Relaxed structures: amorphous Ti53Ta37Al10 oxide

A learned potential made each cell by melting and quenching, and DFT then relaxed it at 0 K.

A cell of the glass, with its volume free (Al3O66Ta11Ti17), relaxed in r2SCAN+rVV10:
97
Lattice="10.648 0 0 0 10.648 0 0 0 10.648" pbc="T T T"
O 6.51 5.172 0.042
Ti 9.549 7.469 0.045
Ti 0.752 9.894 0.243
O 6.937 0.026 0.251
O 5.34 2.354 0.341
O 2.643 10.474 0.343
Ta 1.658 3.797 0.357
O 1.668 5.725 0.39
O 7.752 2.571 0.747
O 5.213 7.389 0.729
O 9.988 0.606 0.834
Ta 3.574 6.29 1.169
O 0.095 8.352 1.244
O 8.932 6.206 1.348
O 3.482 4.338 1.359
O 1.959 2.231 1.472
Ta 6.251 1.226 1.603
Ta 6.885 6.609 1.69
Ti 2.81 0.605 1.974
O 4.659 0.277 2.101
O 2.619 7.501 2.263
O 1.231 10.201 2.317
O 0.444 4.251 2.358
O 5.089 5.762 2.421
Ta 9.692 0.433 2.71
O 7.865 0.793 2.704
O 7.132 7.917 2.809
Al 4.603 4.102 2.915
O 7.551 5.021 2.923
Ti 9.693 5.396 2.91
O 5.387 2.519 3.028
Ti 1.101 8.267 3.01
O 0.021 6.872 3.29
O 10.523 1.843 3.439
Ti 1.46 3.003 3.451
O 2.703 1.596 3.673
O 3.08 4.142 3.853
O 9.971 9.542 3.855
Ti 4.48 1.324 4.488
O 3.784 10.236 4.573
Ti 7.207 4.549 4.697
O 5.312 4.563 4.735
O 9.254 5.168 4.716
O 6.108 0.552 4.797
O 1.814 8.473 4.822
O 7.702 2.821 5.003
O 1.866 5.924 5.048
O 0.861 3.447 5.082
Ta 3.543 5.288 5.441
O 7.113 6.358 5.499
Ti 9.534 9.419 5.641
O 4.319 7.017 5.758
O 7.785 8.869 5.775
Ti 3.53 8.971 5.758
Al 1.163 7.239 5.936
O 10.087 7.541 5.929
O 8.661 0.512 5.985
O 4.201 2.072 6.121
O 5.376 9.187 6.382
Ta 6.841 10.581 6.393
Ta 9.056 5.924 6.565
Ti 8.149 2.559 6.768
Ti 0.895 3.572 6.807
O 7.862 4.403 6.803
Ta 6.463 7.574 6.778
O 0.141 9.99 6.84
O 2.879 4.303 6.927
O 10.006 2.513 7.159
O 2.845 9.716 7.218
O 10.615 5.132 7.257
O 6.724 1.545 7.38
O 1.72 2.002 7.437
O 1.911 7.093 7.499
O 8.154 7.083 7.717
Ti 0.113 0.812 7.864
Ta 3.662 2.612 7.914
O 7.094 9.466 8.146
O 5.652 6.789 8.229
O 5.185 3.609 8.522
O 3.922 1.057 8.837
O 9.114 0.8 8.945
O 8.084 3.18 8.997
Ti 3.082 10.053 9.035
Ti 1.651 6.892 9.243
O 1.048 0.342 9.309
O 4.522 9.138 9.342
O 2.561 3.479 9.442
O 10.477 6.583 9.471
Al 4.992 7.512 9.634
O 1.736 8.607 9.748
Ti 7.901 9.634 9.745
O 3.521 6.546 9.853
O 9.712 9.183 9.854
Ta 6.457 3.533 9.954
Ti 9.124 2.157 10.217
O 10.596 3.222 10.346
O 7.654 7.924 10.594

A cell of the glass, with its volume free (Al4O68Ta12Ti16), relaxed in r2SCAN+rVV10:
100
Lattice="10.8321 0 0 0 10.8321 0 0 0 10.8321" pbc="T T T"
O 6.482 3.907 0.001
Ti 8.184 4.745 0.119
O 9.994 10.548 0.054
O 1.445 9.309 0.2
Ta 8.256 9.551 0.207
O 3.966 2.875 0.335
O 10.24 4.927 0.522
Ta 3.517 9.529 0.638
Ti 6.827 2.135 0.8
O 1.39 6.428 0.919
O 8.509 2.957 1.005
O 1.473 3.666 1.011
Ti 10.443 2.977 1.074
O 7.805 6.083 1.156
O 7.479 0.33 1.262
O 4.18 5.035 1.583
O 0.264 1.386 1.71
O 3.69 7.934 1.736
O 7.248 8.708 1.723
Ta 0.378 10.358 1.669
O 4.881 10.422 1.669
Ta 3.104 3.402 1.971
O 2.253 10.24 2.22
O 5.838 2.469 2.265
Ta 0.482 5.661 2.353
O 9.677 9.42 2.351
O 3.156 1.625 2.567
Ti 6.356 10.116 2.595
O 9.79 6.634 2.729
O 10.415 3.845 2.803
Ti 4.173 6.554 2.766
O 5.892 6.709 2.958
Ta 7.836 6.734 2.985
O 2.044 4.762 3.26
O 1.343 7.236 3.395
O 0.422 10.614 3.743
Ti 2.275 0.518 3.83
O 7.854 5.174 3.941
O 6.556 0.608 4.021
Ti 5.223 2.226 3.99
O 3.929 3.551 3.952
O 5.477 9.151 4.019
Al 10.552 2.943 4.334
O 8.298 8.142 4.256
O 1.372 2.211 4.43
Ta 9.785 9.349 4.376
O 9.027 2.169 4.593
O 3.764 6.875 4.607
O 2.747 9.746 4.73
Al 2.221 3.813 4.801
Ti 2.13 7.89 4.812
O 4.033 0.968 4.882
O 6.447 2.863 5.17
O 0.305 4.38 5.272
Ti 7.784 1.25 5.448
Al 7.19 4.468 5.399
O 8.897 10.55 5.392
O 0.23 8.581 5.534
Ta 4.82 10.082 5.463
O 5.904 5.533 5.817
O 1.743 6.762 6.238
O 2.793 3.856 6.414
O 8.514 4.307 6.498
Ta 4.799 6.815 6.544
O 4.116 8.676 6.466
O 6.374 10.413 6.526
Ti 10.2 4.535 6.858
O 10.434 2.553 7.025
Ti 0.502 7.604 7.211
O 7.666 1.62 7.302
O 9.907 6.383 7.269
O 3.713 5.977 7.731
O 6.044 7.509 7.753
O 4.729 0.782 7.974
Ti 2.918 4.313 8.099
O 9.791 8.742 8.108
Ti 6.623 0.512 8.205
O 1.577 8.813 8.181
O 0.803 4.353 8.442
Ta 0.495 2.189 8.572
O 0.451 0.311 8.696
O 2.413 2.351 8.684
O 4.561 3.643 8.832
Ti 9.102 7.188 9.089
O 8.548 5.457 9.325
O 0.38 6.901 9.251
Ta 0.276 9.386 9.41
Ta 4.11 1.707 9.494
Al 5.825 7.756 9.462
O 7.635 10.42 9.467
O 2.782 5.12 9.942
O 7.519 8.006 9.914
O 6.019 1.484 10.011
O 10.329 2.573 10.067
O 4.655 8.892 10.124
Ti 1.005 5.482 10.205
O 5.375 6.253 10.174
O 3.227 0.367 10.465
Ti 4.714 4.706 10.492
O 9.743 8.227 10.585

A cell of the glass, with its volume free (Al2O67Ta12Ti17), relaxed in r2SCAN+rVV10:
98
Lattice="10.5047 0 0 0 10.5047 0 0 0 10.5047" pbc="T T T"
O 0.686 7.438 0.004
O 4.434 0.082 0.148
O 4.477 5.794 0.096
O 5.131 3.025 0.312
O 7.344 6.136 0.295
Ti 10.286 9.008 0.431
Ti 3.67 4.152 0.625
O 5.649 8.365 0.834
O 8.934 10.429 0.818
O 2.509 2.302 0.923
O 9.496 4.915 0.902
O 7.301 1.786 1.229
O 2.283 5.502 1.203
Ti 5.785 6.488 1.197
O 2.84 8.291 1.282
O 8.942 7.726 1.797
Ti 8.403 5.904 1.939
O 10.15 1.796 2.016
O 6.638 4.71 2.04
Ti 5.264 10.111 2.022
O 0.498 9.152 2.145
Ta 5.956 2.957 2.285
O 4.06 3.949 2.394
Ti 8.474 0.905 2.451
O 4.975 1.282 2.532
Ta 1.393 2.068 2.487
O 7.041 9.997 2.521
O 4.374 6.484 2.736
O 2.321 0.434 2.819
O 6.834 7.116 2.881
Ta 2.153 9.028 2.898
Al 2.766 5.508 2.959
O 1.457 3.897 3.192
O 4.329 9.095 3.242
Ti 8.277 8.542 3.366
O 7.589 2.265 3.489
O 8.805 5.076 3.531
O 1.853 7.102 3.557
O 9.206 10.207 3.8
Ta 5.3 7.418 4.152
O 5.678 3.296 4.295
O 9.367 7.478 4.421
O 0.815 1.816 4.457
O 2.983 5.055 4.667
O 6.773 8.648 4.687
O 1.108 9.322 4.741
Al 10.429 0.32 5.013
O 3.202 2.573 5.021
O 5.495 5.812 5.145
Ta 1.564 3.574 5.218
Ti 8.949 5.662 5.174
Ta 0.877 7.437 5.333
Ta 7.171 2.496 5.426
Ti 4.311 3.979 5.38
O 0.31 5.432 5.407
O 8.92 1.59 5.507
O 6.063 0.915 5.619
O 4.552 8.397 5.689
O 7.961 4.252 5.862
Ti 6.097 9.711 6.151
O 2.4 7.115 6.297
O 7.76 6.725 6.487
O 10.219 7.904 6.75
O 0.079 0.349 6.8
O 0.441 3.11 6.771
O 5.602 3.737 6.791
O 2.656 4.163 6.814
O 7.696 9.526 6.934
Ti 6.288 5.665 6.963
Ti 9.617 1.916 7.273
O 7.606 2.204 7.446
Ti 3.641 7.99 7.382
O 4.882 6.545 7.553
O 4.934 9.556 7.732
Ta 8.638 8.06 7.86
O 2.061 9.037 7.887
Ti 1.623 4.293 8.319
O 4.881 1.925 8.534
Ti 6.36 3.037 8.535
O 6.941 4.863 8.55
Ti 0.918 10.202 8.483
O 2.22 1.097 8.593
O 2.039 5.962 8.802
O 9.102 6.447 8.783
O 10.301 4.099 8.944
O 6.932 8.024 8.934
O 9.694 1.303 8.987
O 9.668 9.157 9.026
O 2.895 3.555 9.436
O 3.856 8.034 9.368
O 6.828 0.157 9.505
Ta 5.58 9.142 9.531
Ta 8.727 4.838 9.67
Ta 3.525 1.585 9.777
O 7.824 3.034 9.782
Ti 8.199 1.105 10.114
Ta 2.483 6.979 10.427
O 1.056 10.124 10.352

A cell of the glass, with its volume free (Al4O70Ta12Ti17), relaxed in r2SCAN+rVV10:
103
Lattice="10.9172 0 0 0 10.9172 0 0 0 10.9172" pbc="T T T"
O 5.749 6.814 0.086
Ta 8.708 8.956 0.185
O 3.585 8.684 0.319
O 8.926 7.008 0.396
Ti 5.532 8.687 0.363
O 5.163 2.371 0.488
O 2.032 2.723 0.616
O 6.461 4.482 0.568
O 3.459 0.236 0.693
Ti 9.864 3.425 0.76
O 8.234 2.507 0.894
Ti 7.437 6.022 0.942
Ta 0.012 0.085 1.191
O 3.727 4.715 1.165
O 7.246 9.297 1.412
O 10.173 9.284 1.515
Ta 6.567 2.696 1.707
O 8.861 4.811 1.833
O 1.263 5.703 1.902
Ta 2.147 3.982 1.958
Ti 3.204 9.777 1.991
O 0.088 3.547 2.24
O 5.055 9.342 2.175
O 1.528 0.225 2.293
O 6.367 0.932 2.381
O 9.901 0.937 2.509
O 6.956 6.61 2.468
O 2.048 8.384 2.472
O 6.321 3.829 3.199
Ta 6.787 10.153 3.233
O 2.711 2.856 3.334
O 10.205 6.933 3.279
Ti 9.871 4.813 3.377
Ta 1.365 6.923 3.361
O 3.377 10.479 3.698
Al 6.715 5.468 3.757
O 8.124 8.839 3.784
Ti 2.309 1.181 4.02
O 2.899 6.076 4.111
O 7.936 0.463 4.275
Ti 9.575 1.193 4.282
O 9.268 3.046 4.287
O 8.356 5.254 4.426
Ta 9.688 8.295 4.646
O 0.437 5.216 4.656
O 5.604 6.402 4.704
O 5.705 9.932 4.735
O 0.689 1.213 4.826
O 0.808 7.949 4.956
O 10.201 10.083 5.036
O 3.52 1.215 5.427
Ti 4.057 6.49 5.497
Ta 4.056 10.304 5.649
Al 8.428 3.942 5.715
O 3.592 8.312 5.767
O 2.062 10.163 6.047
O 2.07 3.59 6.235
O 8.98 7.51 6.168
O 9.608 1.205 6.35
O 7.186 2.747 6.36
Al 1.833 8.377 6.391
Ta 0.663 4.847 6.549
Ta 0.359 0.095 6.636
O 9.952 3.996 6.635
O 7.259 5.133 6.597
O 4.455 5.186 6.731
O 2.078 6.606 6.872
Ti 8.031 1.352 7.235
Ti 5.744 4.032 7.233
O 4.55 2.604 7.34
Ti 7.686 6.766 7.274
O 0.35 9.024 7.251
O 4.799 10.323 7.357
O 1.419 1.46 7.451
O 6.277 7.886 7.465
O 7.473 10.589 7.669
Ta 2.772 2.774 7.873
O 10.836 6.052 7.976
Ti 6.209 9.503 8.312
O 1.703 4.442 8.431
O 10.579 10.904 8.503
O 2.43 8.895 8.638
O 8.56 2.021 8.777
Ti 1.995 6.296 8.759
O 5.92 4.495 8.937
O 8.306 6.283 8.856
Ti 0.504 9.116 9.132
O 3.147 1.026 9.211
O 3.625 6.187 9.533
O 9.745 8.433 9.474
Al 9.727 1.063 9.603
O 3.634 3.5 9.633
Ti 9.998 6.348 9.597
O 5.071 9.924 9.841
O 0.896 7.212 9.923
O 7.127 8.822 9.936
Ti 3.178 10.023 9.898
O 10.152 4.666 10.409
Ta 4.772 4.961 10.437
O 1.186 10.179 10.555
O 9.161 10.778 10.727
Ti 3.519 1.898 10.785
O 10.672 1.789 10.912

A cell of the glass, with its volume free (Al3O66Ta11Ti17), relaxed in r2SCAN+rVV10:
97
Lattice="10.4812 0 0 0 10.4812 0 0 0 10.4812" pbc="T T T"
Al 6.92 6.82 0.148
O 2.336 6.851 0.177
O 5.261 7.607 0.374
O 3.521 9.951 0.397
O 6.121 10.265 0.385
Ta 2.003 0.616 0.463
O 9.194 10.017 0.503
O 9.643 5.825 0.792
O 9.313 3.332 0.991
Ti 9.833 8.344 0.96
O 1.175 9.359 1.218
Ti 9.003 1.433 1.275
O 7.919 7.902 1.305
O 0.546 1.428 1.446
O 6.788 5.52 1.397
O 3.092 1.942 1.459
O 1.254 4.468 1.526
Ti 4.876 9.453 1.493
Ti 2.918 3.903 1.689
O 3.92 5.706 1.81
O 5.203 3.287 1.953
O 7.423 1.632 2.164
Ta 9.91 4.743 2.359
O 3.439 8.555 2.599
O 4.982 0.33 2.7
O 10.221 8.065 2.722
Ta 6.456 4.404 2.826
Ti 1.548 8.778 2.916
O 5.704 7.949 2.98
Ti 4.423 2.038 3.132
Ti 7.548 8.016 3.104
O 9.445 0.8 3.161
O 8.266 4.049 3.192
Al 0.603 1.486 3.262
O 1.903 0.153 3.431
O 0.152 3.205 3.37
O 3.101 3.472 3.422
O 2.08 6.822 3.353
Ta 4.124 6.84 3.381
O 7.667 9.648 3.788
O 8.078 6.446 3.861
Ta 7.633 1.067 4.016
O 0.152 5.524 4.046
O 5.417 5.497 3.979
O 6.102 2.573 4.231
O 3.991 1.397 4.94
O 1.191 1.892 4.919
O 1.269 8.812 4.952
Ta 1.382 6.632 5.147
Ti 0.546 3.76 5.167
O 8.746 1.884 5.326
O 3.554 7.026 5.312
Ta 2.335 0.362 5.443
Ti 8.436 6.222 5.638
O 6.498 0.501 5.672
O 9.282 4.406 5.854
O 1.831 4.973 5.853
O 10.131 7.14 5.95
O 7.702 7.802 6.055
O 3.543 9.608 6.324
Ta 5.363 1.763 6.356
Al 0.25 8.819 6.562
O 7.03 5.438 6.735
O 0.954 0 6.799
Ti 8.875 2.828 6.872
O 0.389 3.052 6.928
Ti 3.867 7.949 6.948
O 2.715 1.7 6.958
O 6.983 2.72 7.051
O 1.65 7.787 7.229
O 4.769 3.65 7.491
O 5.509 8.171 7.481
O 9.359 9.108 7.639
Ti 7.364 8.413 7.756
O 9.532 1.331 7.889
O 5.081 1.07 8.095
Ta 1.136 1.655 8.055
Ti 6.588 4.427 8.07
O 3.455 6.755 8.501
O 7.353 10.152 8.485
O 8.432 4.051 8.645
O 0.477 5.429 8.793
Ti 4.202 2.826 9.027
Ta 1.389 6.964 9.029
Ti 9.225 10.397 9.023
O 7.722 7.376 9.148
O 0.733 0.219 9.431
O 2.68 1.703 9.41
O 0.476 2.932 9.449
O 5.858 5.561 9.431
Ti 6.482 0.934 9.595
O 0.061 8.058 9.729
O 5.788 2.719 9.814
Ti 9.839 4.237 9.842
O 8.211 1.453 9.997
O 3.563 4.258 10.162
Ta 4.127 6.158 10.258

A cell of the glass, with its volume free (Al3O71Ta13Ti17), relaxed in r2SCAN+rVV10:
104
Lattice="11.1143 0 0 0 11.1143 0 0 0 11.1143" pbc="T T T"
O 3.508 9.661 0.013
O 8.664 7.168 0.088
O 8.581 9.766 0.33
O 8.601 1.253 0.642
Ti 6.739 1.199 0.693
O 8.562 4.171 0.695
O 6.109 8.415 0.808
O 3.619 3.997 0.963
Ti 4.934 9.99 1.067
O 2.395 7.069 1.277
Ta 9.733 2.8 1.459
Ta 0.935 8.309 1.629
O 6.045 2.603 1.679
O 10.919 6.517 1.689
Ti 3.86 2.163 1.788
O 10.602 0.844 1.921
Ti 3.183 5.569 1.854
O 7.36 6.235 1.865
Ta 9.055 10.685 1.913
Ti 9.137 7.141 1.992
O 10.152 8.851 2.018
O 2.232 1.624 2.067
O 4.71 0.398 2.178
O 7.229 11.094 2.31
O 4.731 6.233 2.427
O 1.566 9.907 2.369
Al 1.1 0.465 2.67
O 10.847 3.727 2.686
Ta 6.107 7.453 2.711
O 8.414 2.598 2.917
O 5.129 9.169 2.874
O 2.096 4.995 3.141
O 7.979 8.304 3.114
Ti 6.731 2.839 3.421
Ta 0.195 5.44 3.4
O 4.386 3.009 3.487
O 9.352 5.929 3.526
O 1.007 7.395 3.798
O 9.306 10.446 3.869
Ti 5.604 10.757 3.909
O 6.89 4.441 4.217
O 0.751 0.528 4.375
O 6.384 1.38 4.598
O 6.042 7.164 4.559
O 4.183 10.868 4.941
O 1.919 2.904 4.959
Ta 8.63 8.864 4.955
O 6.729 9.722 5.031
Ta 3.621 3.645 5.102
O 4.1 5.478 5.065
O 9.407 1.467 5.229
O 0.184 5.158 5.226
Ti 8.174 5.329 5.193
Ti 10.565 11.077 5.342
O 3.345 8.134 5.42
O 10.606 9.007 5.371
O 8.627 7.152 5.617
Ta 1.353 8.151 5.55
Ti 4.686 6.993 5.817
O 9.031 4.03 6.032
Al 0.969 3.86 6.067
O 1.679 9.934 6.196
Al 6.007 1.618 6.327
O 4.716 2.758 6.284
Ti 3.376 10.556 6.638
Ti 9.402 2.328 6.742
O 6.917 5.55 6.654
O 8.5 9.823 6.666
O 2.426 4.504 6.818
O 1.382 7.026 6.986
O 5.572 0.08 7.115
O 5.98 7.954 7.122
O 10.598 0.526 7.152
O 2.725 0.983 7.231
O 7.427 2.174 7.226
O 0.069 2.953 7.217
Ta 6.709 9.668 7.268
O 4.306 6.204 7.665
Ti 1.084 0.837 8.05
O 3.629 9.536 8.188
Ta 2.335 5.688 8.344
Ta 6.144 5.907 8.264
O 5.627 4.01 8.619
O 9.298 2.723 8.862
Ti 7.495 3.139 8.875
O 0.666 5.024 8.954
O 7.232 9.581 9.032
O 1.223 10.424 8.993
O 7.823 4.952 9.228
Ti 11.065 3.359 9.312
O 1.17 2.045 9.372
O 2.511 7.291 9.407
O 3.276 4.509 9.534
O 6.643 7.096 9.662
Ta 2.437 9.144 9.679
O 6.62 2.37 10.234
Ta 4.708 3.603 10.394
Ti 7.424 8.62 10.614
O 4.225 1.875 11.029
O 0.913 8.792 10.971
O 6.023 10.83 11.013
O 10.849 3.241 11.112
O 5.829 4.967 11.094
Ti 7.592 5.522 11.106
